Relaxed structures from a DFT study of the etch step (*N)2SiF2 + MeOH(g) → (*N)SiF2(OCH3) + *NH (MeOH breaking the Si-N back bond; once the site has reacted with 1 HF; the site also has a dative bond to *NH2) on β-Si3N4(0001) with 6.0 NH2 and 6.0 NH per nm²

They can include metastable forms, forms that only their symmetry keeps from distorting, and reference structures, such as a clean host or a free molecule. Many lattices were held, and may come from another functional. Learned potentials proposed many of the starting structures, and made any amorphous part.

A slab (1 C, 2 F, 48 H, 68 N, 1 O and 45 Si atoms), relaxed in r2SCAN+rVV10 with the first 60 atoms held:
165
Lattice="13.1581 0 0 -6.5791 11.3953 0 0 0 25" pbc="T T F"
H 10.907 0.976 6
H 6.859 1.361 6
H 1.971 1.461 6
H 4.328 4.775 6
H 0.28 5.159 6
H 8.55 5.26 6
H -2.251 8.573 6
H 6.859 8.958 6
H 1.971 9.058 6
H 4.546 1.866 6.36
H -0.657 2.727 6.36
H 9.268 3.005 6.359
H -2.033 5.664 6.36
H 5.922 6.525 6.36
H 2.69 6.803 6.359
H 4.546 9.463 6.36
H -0.657 10.323 6.36
H -3.89 10.602 6.359
N 8.772 0 7.197
Si 10.487 0.212 7.197
Si 7.731 1.378 7.197
Si 1.52 2.207 7.197
N -0.203 2.392 7.197
N 4.609 2.426 7.197
N 8.752 2.779 7.197
N 2.193 3.798 7.197
Si 3.908 4.011 7.197
Si 1.152 5.177 7.197
Si 8.099 6.006 7.197
N -1.97 6.225 7.197
N 6.376 6.19 7.197
N 2.173 6.577 7.197
N -4.386 7.597 7.197
Si -2.672 7.809 7.197
Si 7.731 8.975 7.197
Si 1.52 9.804 7.197
N -0.203 9.989 7.197
N 4.609 10.023 7.197
N -4.406 10.375 7.197
N 4.386 0 8.649
N 10.985 1.02 8.649
N 1.97 1.372 8.649
N 6.782 1.406 8.649
Si 5.059 1.591 8.649
Si -1.152 2.42 8.649
Si 9.251 3.586 8.649
N -2.193 3.798 8.649
N 4.406 4.818 8.649
N 0.203 5.205 8.649
N 8.549 5.171 8.649
Si -1.52 5.39 8.649
Si 5.427 6.218 8.649
Si 2.672 7.384 8.649
N 4.386 7.597 8.649
N -2.173 8.617 8.649
N 1.97 8.969 8.649
N 6.782 9.003 8.649
Si 5.059 9.188 8.649
Si -1.152 10.017 8.649
Si -3.908 11.183 8.649
Si 10.499 0.188 10.1
Si 7.743 1.376 10.093
N -0.224 2.41 10.093
N 4.625 2.421 10.089
N 8.756 2.783 10.085
Si 3.908 3.994 10.097
Si 1.164 5.171 10.098
Si 8.081 6.013 10.099
N -1.957 6.218 10.086
N 6.356 6.186 10.095
N 2.177 6.582 10.09
N -4.383 7.597 10.131
Si -2.662 7.804 10.103
Si 7.746 8.995 10.102
Si 1.5 9.802 10.1
N -0.219 9.993 10.093
N 4.63 10.008 10.098
N -4.392 10.392 10.092
N 2.203 11.388 10.126
Si 1.506 2.168 10.179
N 2.191 3.778 10.176
N 6.812 1.403 11.544
Si 5.095 1.588 11.538
Si -1.233 2.43 11.474
Si 9.214 3.608 11.536
N 4.381 4.817 11.548
Si -1.514 5.398 11.541
Si 2.674 7.408 11.538
N 4.389 0.019 11.625
N 10.998 0.991 11.567
N 10.927 3.82 11.596
N 0.215 5.185 11.557
N 8.502 5.169 11.551
Si 5.411 6.209 11.554
N 4.388 7.599 11.637
N -2.14 8.579 11.555
N 1.947 8.971 11.551
N 6.808 8.999 11.557
Si 5.096 9.178 11.557
Si -1.175 10.011 11.554
Si -3.921 11.207 11.572
N 1.851 1.341 11.66
N 4.664 2.493 12.915
N 8.753 2.712 12.916
N -2.023 6.239 12.928
N 6.402 6.204 12.946
N 2.179 6.527 12.915
N -0.164 10.014 12.933
N 4.557 10.026 12.934
N -4.275 10.18 12.868
Si 10.471 0.187 13.026
Si 7.722 1.35 13.014
N -0.312 2.567 12.964
Si 3.934 4.013 13.002
Si 1.144 5.197 13.017
Si 8.097 5.983 13.025
Si -2.688 7.824 13.023
Si 7.754 8.936 13.017
Si 1.525 9.795 13.018
N 8.773 7.548 13.196
N 2.19 11.386 13.175
H -0.365 3.536 13.286
N 2.178 3.746 13.288
Si 1.33 1.79 13.407
H 4.242 1.852 13.584
H -2.454 5.604 13.601
H 2.909 6.513 13.627
H 6.081 6.908 13.615
H 4.162 9.386 13.624
H -0.524 10.656 13.639
F 0.439 0.407 13.705
H -0.943 2.122 13.663
H 9.433 2.824 13.66
H -3.698 10.356 13.681
F 2.735 1.169 14.077
H 2.133 3.706 14.319
N 6.751 1.298 14.435
N 4.317 4.916 14.424
N 8.641 5.121 14.43
N 6.742 8.881 14.418
N 2.082 8.964 14.425
N 10.993 1.027 14.457
N 0.232 5.17 14.456
N -2.204 8.66 14.452
H 6.153 9.694 14.546
H 6.084 2.036 14.609
H 8.215 4.22 14.605
H 5.288 5.162 14.558
H -0.553 5.79 14.582
H 1.736 8.031 14.604
H -1.217 8.823 14.591
H 11.86 0.707 14.875
O 0.938 2.426 15.059
H 0.267 4.373 15.082
H 10.29 1.18 15.166
H 7.197 0.969 15.279
H 3.886 4.629 15.293
H 8.618 5.691 15.267
H -2.654 8.348 15.302
H 7.263 8.694 15.266
H 2.095 9.519 15.27
H 0.977 0.594 16.049
C 1.213 1.657 16.202
H 2.271 1.711 16.498
H 0.605 2.03 17.036

A slab (1 C, 2 F, 48 H, 68 N, 1 O and 45 Si atoms), relaxed in r2SCAN+rVV10 with the first 60 atoms held:
165
Lattice="13.1581 0 0 -6.5791 11.3953 0 0 0 25" pbc="T T F"
H 10.907 0.976 6
H 6.859 1.361 6
H 1.971 1.461 6
H 4.328 4.775 6
H 0.28 5.159 6
H 8.55 5.26 6
H -2.251 8.573 6
H 6.859 8.958 6
H 1.971 9.058 6
H 4.546 1.866 6.36
H -0.657 2.727 6.36
H 9.269 3.005 6.359
H -2.033 5.664 6.36
H 5.922 6.525 6.36
H 2.689 6.803 6.359
H 4.546 9.463 6.36
H -0.657 10.323 6.36
H -3.89 10.602 6.359
N 8.772 0 7.197
Si 10.487 0.212 7.197
Si 7.731 1.379 7.197
Si 1.52 2.207 7.197
N -0.203 2.392 7.197
N 4.609 2.426 7.197
N 8.752 2.779 7.197
N 2.193 3.798 7.197
Si 3.908 4.011 7.197
Si 1.152 5.177 7.197
Si 8.099 6.006 7.197
N -1.97 6.225 7.197
N 6.376 6.191 7.197
N 2.173 6.577 7.197
N -4.386 7.597 7.197
Si -2.672 7.809 7.197
Si 7.731 8.975 7.197
Si 1.52 9.804 7.197
N -0.203 9.989 7.197
N 4.609 10.023 7.197
N -4.406 10.375 7.197
N 4.386 0 8.649
N 10.985 1.02 8.649
N 1.97 1.372 8.649
N 6.783 1.406 8.649
Si 5.059 1.591 8.649
Si -1.152 2.42 8.649
Si 9.251 3.586 8.649
N -2.193 3.799 8.649
N 4.406 4.818 8.649
N 0.203 5.205 8.649
N 8.549 5.171 8.649
Si -1.52 5.389 8.649
Si 5.427 6.218 8.649
Si 2.672 7.384 8.649
N 4.386 7.597 8.649
N -2.173 8.617 8.649
N 1.97 8.969 8.649
N 6.782 9.003 8.649
Si 5.059 9.188 8.649
Si -1.152 10.017 8.649
Si -3.908 11.183 8.649
N 8.769 0.001 10.125
Si 10.488 0.198 10.096
Si 7.738 1.393 10.1
Si 1.499 2.213 10.095
N -0.224 2.402 10.088
N 4.632 2.423 10.087
N 8.76 2.796 10.096
Si 3.916 4 10.114
Si 1.158 5.19 10.121
Si 8.084 6.003 10.1
N -1.938 6.215 10.102
N 6.358 6.181 10.093
N 2.179 6.593 10.094
N -4.382 7.59 10.132
Si -2.66 7.796 10.104
Si 7.744 8.984 10.101
Si 1.507 9.806 10.098
N -0.216 9.983 10.092
N 4.621 10.014 10.092
N -4.38 10.369 10.091
N 2.194 3.802 10.177
N 10.977 1.001 11.548
N 2 1.333 11.453
Si 5.073 1.582 11.54
Si -1.176 2.407 11.541
Si 2.682 7.411 11.541
N 6.794 1.421 11.552
Si 9.247 3.607 11.557
N -2.191 3.804 11.646
N 4.395 4.811 11.581
N 0.24 5.209 11.608
N 8.536 5.181 11.555
Si -1.493 5.384 11.567
Si 5.416 6.219 11.552
N 4.397 7.613 11.634
N -2.163 8.602 11.558
N 1.958 8.976 11.552
N 6.809 9.037 11.56
Si 5.09 9.199 11.554
Si -1.149 9.999 11.558
Si -3.891 11.179 11.551
N -2.173 11.384 11.656
H 2.153 1.948 12.247
N -0.199 2.424 12.92
N 4.525 2.455 12.893
N 8.75 2.728 12.939
N -2.049 6.248 12.934
N 6.444 6.263 12.907
N 2.232 6.514 12.918
N -0.147 10.002 12.942
N 4.573 10.064 12.935
Si 10.472 0.234 13.019
Si 7.718 1.365 13.014
Si 8.127 6.038 13.006
Si -2.679 7.838 13.022
Si 7.729 8.997 13.033
Si 1.547 9.804 13.017
N -4.419 10.379 12.972
Si 3.973 4.053 13.085
Si 1.156 5.2 13.094
N 8.766 0.003 13.179
H 0.317 1.592 13.169
N -4.381 7.629 13.186
H 4.192 1.832 13.624
H 9.509 2.675 13.62
N 2.264 3.909 13.576
H -2.513 5.617 13.592
H 2.994 6.506 13.595
H 6.092 6.924 13.602
H 4.174 9.428 13.627
H -0.49 10.686 13.618
H -0.564 2.921 13.718
H -3.683 10.353 13.677
N 6.702 1.299 14.414
N 4.595 4.889 14.446
N 8.672 5.197 14.413
H -0.674 5.907 14.361
N -2.217 8.724 14.435
N 6.723 8.901 14.437
N 2.115 8.967 14.418
N 10.86 1.111 14.459
H 8.379 4.236 14.529
H 5.579 5.098 14.512
N 0.125 5.293 14.467
H 6.057 2.064 14.564
H 1.794 8.018 14.552
H -1.229 8.907 14.554
H 6.07 9.657 14.592
H 11.812 1.316 14.721
Si 2 3.094 15.033
O 2.964 1.787 15.123
H 10.331 0.805 15.266
H 7.193 1.07 15.269
H 4.134 4.829 15.34
H 8.611 5.717 15.278
H -2.627 8.362 15.287
H 7.223 8.67 15.286
H 2.057 9.499 15.277
H 0.582 5.448 15.358
F 0.565 2.553 15.468
H 1.872 0.155 15.795
H 3.641 0.051 15.951
C 2.779 0.714 16.044
F 2.338 4.045 16.284
H 2.712 1.084 17.072

A slab (1 C, 2 F, 48 H, 68 N, 1 O and 45 Si atoms), relaxed in r2SCAN+rVV10 with the first 60 atoms held:
165
Lattice="13.1581 0 0 -6.5791 11.3953 0 0 0 25" pbc="T T F"
H 10.907 0.976 6
H 6.859 1.361 6
H 1.971 1.461 6
H 4.328 4.775 6
H 0.28 5.159 6
H 8.55 5.26 6
H -2.251 8.573 6
H 6.859 8.958 6
H 1.971 9.058 6
H 4.546 1.866 6.36
H -0.657 2.727 6.36
H 9.269 3.005 6.359
H -2.033 5.664 6.36
H 5.922 6.525 6.36
H 2.689 6.803 6.359
H 4.546 9.463 6.36
H -0.657 10.323 6.36
H -3.89 10.602 6.359
N 8.772 0 7.197
Si 10.487 0.212 7.197
Si 7.731 1.379 7.197
Si 1.52 2.207 7.197
N -0.203 2.392 7.197
N 4.609 2.426 7.197
N 8.752 2.779 7.197
N 2.193 3.798 7.197
Si 3.908 4.011 7.197
Si 1.152 5.177 7.197
Si 8.099 6.006 7.197
N -1.97 6.225 7.197
N 6.376 6.191 7.197
N 2.173 6.577 7.197
N -4.386 7.597 7.197
Si -2.672 7.809 7.197
Si 7.731 8.975 7.197
Si 1.52 9.804 7.197
N -0.203 9.989 7.197
N 4.609 10.023 7.197
N -4.406 10.375 7.197
N 4.386 0 8.649
N 10.985 1.02 8.649
N 1.97 1.372 8.649
N 6.783 1.406 8.649
Si 5.059 1.591 8.649
Si -1.152 2.42 8.649
Si 9.251 3.586 8.649
N -2.193 3.799 8.649
N 4.406 4.818 8.649
N 0.203 5.205 8.649
N 8.549 5.171 8.649
Si -1.52 5.389 8.649
Si 5.427 6.218 8.649
Si 2.672 7.384 8.649
N 4.386 7.597 8.649
N -2.173 8.617 8.649
N 1.97 8.969 8.649
N 6.782 9.003 8.649
Si 5.059 9.188 8.649
Si -1.152 10.017 8.649
Si -3.908 11.183 8.649
N 8.766 0.008 10.127
Si 10.486 0.202 10.099
Si 7.734 1.401 10.104
Si 1.505 2.211 10.087
N -0.22 2.403 10.085
N 4.636 2.427 10.088
N 8.763 2.798 10.099
Si 3.916 4 10.112
Si 1.16 5.187 10.125
Si 8.084 5.998 10.103
N -1.93 6.214 10.105
N 6.356 6.176 10.095
N 2.175 6.596 10.099
N 8.775 7.585 10.133
Si -2.66 7.793 10.104
Si 7.742 8.978 10.1
Si 1.507 9.814 10.097
N -0.215 9.984 10.092
N 4.618 10.017 10.091
N -4.38 10.361 10.085
N 2.195 3.8 10.175
N 2.046 1.331 11.427
Si 5.065 1.585 11.544
Si -1.171 2.392 11.544
Si 2.684 7.429 11.538
Si -3.88 11.165 11.539
N 10.97 1.003 11.554
N 6.787 1.433 11.558
Si 9.256 3.604 11.563
N 4.377 4.818 11.581
N 0.251 5.188 11.624
N 8.543 5.177 11.556
Si -1.487 5.383 11.574
Si 5.413 6.22 11.556
N 4.398 7.617 11.634
N -2.17 8.607 11.554
N 1.961 8.99 11.55
N 6.804 9.036 11.557
Si 5.085 9.206 11.557
Si -1.145 9.996 11.559
N -2.175 3.798 11.655
N -2.166 11.381 11.66
H 2.295 1.927 12.208
H 0.259 1.294 12.914
N -0.179 2.215 12.927
N 4.467 2.458 12.889
N 8.751 2.73 12.942
H 0.602 2.859 12.914
N -2.047 6.263 12.922
N 6.447 6.259 12.907
N 2.215 6.576 12.933
N -0.15 9.991 12.946
N 4.563 10.071 12.937
Si 10.459 0.244 13.032
Si 7.714 1.371 13.019
Si 8.134 6.034 13.008
Si -2.687 7.844 13.019
Si 7.723 8.995 13.03
Si 1.545 9.804 13.025
N -4.428 10.376 12.955
Si 3.928 4.066 13.079
Si 1.141 5.289 13.134
N 8.756 0.004 13.185
N -4.386 7.629 13.184
H 4.128 1.826 13.61
H 9.516 2.649 13.617
N 2.2 3.936 13.586
H -2.436 5.639 13.63
H 2.948 6.602 13.639
H 6.099 6.923 13.6
H 4.176 9.43 13.631
H -0.494 10.674 13.621
H -3.713 10.382 13.68
N 10.876 1.172 14.416
N 6.683 1.313 14.407
N 4.563 4.904 14.425
N 8.675 5.197 14.418
H -0.449 6.306 14.433
N -2.227 8.723 14.436
N 6.717 8.907 14.432
N 2.112 8.992 14.441
H 11.774 1.639 14.474
H 6.042 2.085 14.542
H 8.392 4.233 14.528
H 5.55 5.112 14.46
N 0.204 5.537 14.548
H -1.243 8.921 14.564
H 6.073 9.67 14.591
H 1.764 8.066 14.65
H -0.322 4.754 14.917
O 2.639 1.649 14.951
Si 1.971 3.123 15.062
H 10.505 0.88 15.308
H 7.164 1.095 15.27
H 4.129 4.839 15.332
H 8.592 5.714 15.284
H -2.644 8.369 15.288
H 7.211 8.663 15.282
H 2.109 9.572 15.27
F 0.48 2.935 15.58
H 1.551 0.111 15.81
H -3.257 11.324 15.822
C 2.5 0.637 15.948
F 2.64 3.854 16.316
H 2.545 1.063 16.956
